Relaxed point defects in Sc3SbTe3 (I4132)

Each is one defect in a periodic cell, named by the atoms that it adds and removes. Nearby atoms may have rearranged, and its site needn't be the most stable one. Unless it was free, the lattice is the bulk crystal's, which may come from another functional.

One interstitial Cd atom (CdSb12Sc36Te36), relaxed in r2SCAN+rVV10 with the lattice free:
85
Lattice="-0.0006 -11.6966 -0.0017 0.0006 0.0017 11.6966 -17.5355 17.5465 17.5465" pbc="T T T"
Sc -1.545 -7.325 4.394
Sb -1.476 -4.394 4.373
Sc -1.477 -1.458 4.371
Te -1.483 1.458 4.373
Te -1.458 -7.317 7.291
Sb -4.376 -4.388 7.297
Sc -1.45 -4.393 7.313
Sb -7.276 -1.464 7.304
Sc -4.346 -1.452 7.294
Te -1.446 -1.467 7.295
Te -4.373 1.461 7.299
Sc -4.385 4.373 7.294
Te -1.449 -10.236 10.215
Sb -4.376 -7.313 10.223
Sc -1.453 -7.312 10.203
Te -7.295 -4.381 10.226
Sc -4.366 -4.383 10.232
Te -1.446 -4.392 10.22
Te -10.178 -1.451 10.227
Sc -7.207 -1.485 10.234
Te -4.333 -1.465 10.222
Sc -10.162 1.506 10.216
Sb -7.277 1.455 10.226
Sc -4.348 1.453 10.221
Sc -7.299 4.402 10.223
Te -4.379 -4.388 13.144
Sc -1.463 -4.377 13.129
Te -7.269 -1.463 13.148
Te -1.456 -1.467 13.145
Sc -1.473 1.444 13.14
Sb -10.22 1.462 13.149
Te -4.375 1.462 13.145
Te -7.303 4.391 13.147
Te -10.228 7.317 13.146
Sb -1.474 -7.315 13.151
Sc -10.157 -1.469 13.178
Sc -13.152 1.497 13.197
Sc -7.278 1.468 13.164
Sc -10.196 4.397 13.153
Sc -4.403 4.386 13.154
Sc -13.144 7.274 13.181
Te -13.127 10.236 13.17
Te -7.305 -4.384 16.073
Sc -4.406 -4.383 16.058
Sb -10.229 -1.459 16.071
Sc -7.275 -1.46 16.064
Te -4.375 -1.46 16.067
Sc -10.208 1.482 16.087
Te -7.294 1.463 16.074
Sc -13.144 4.372 16.084
Te -10.223 4.388 16.076
Te -4.418 4.385 16.073
Sb -13.146 7.316 16.071
Sc -10.2 7.295 16.075
Sc -13.164 10.253 16.071
Te -13.144 13.153 16.096
Sc -16.126 10.239 18.95
Sc -10.165 -1.461 18.968
Te -10.222 1.453 19.005
Sc -7.288 1.479 18.984
Te -13.143 4.362 18.999
Te -7.305 4.387 19
Sb -16.068 7.307 18.994
Sc -13.136 7.259 18.958
Te -10.227 7.32 19.002
Sc -7.301 7.294 19
Te -13.147 10.218 18.969
Te -16.065 13.148 19.004
Sc -16.08 16.066 18.975
Te -13.14 1.488 21.935
Sb -16.059 4.384 21.915
Sc -13.123 4.386 21.899
Te -10.225 4.407 21.92
Sc -16.131 7.277 21.924
Te -13.16 7.287 21.916
Te -16.11 10.228 21.906
Cd -13.143 10.243 21.911
Sc -16.122 13.185 21.918
Sb -13.141 4.386 24.836
Te -16.059 7.312 24.835
Te -16.06 13.152 24.834
Sc -16.087 16.079 24.859
Te -16.062 10.234 27.747
Te -16.064 4.381 27.764
Sc -16.091 7.304 27.755
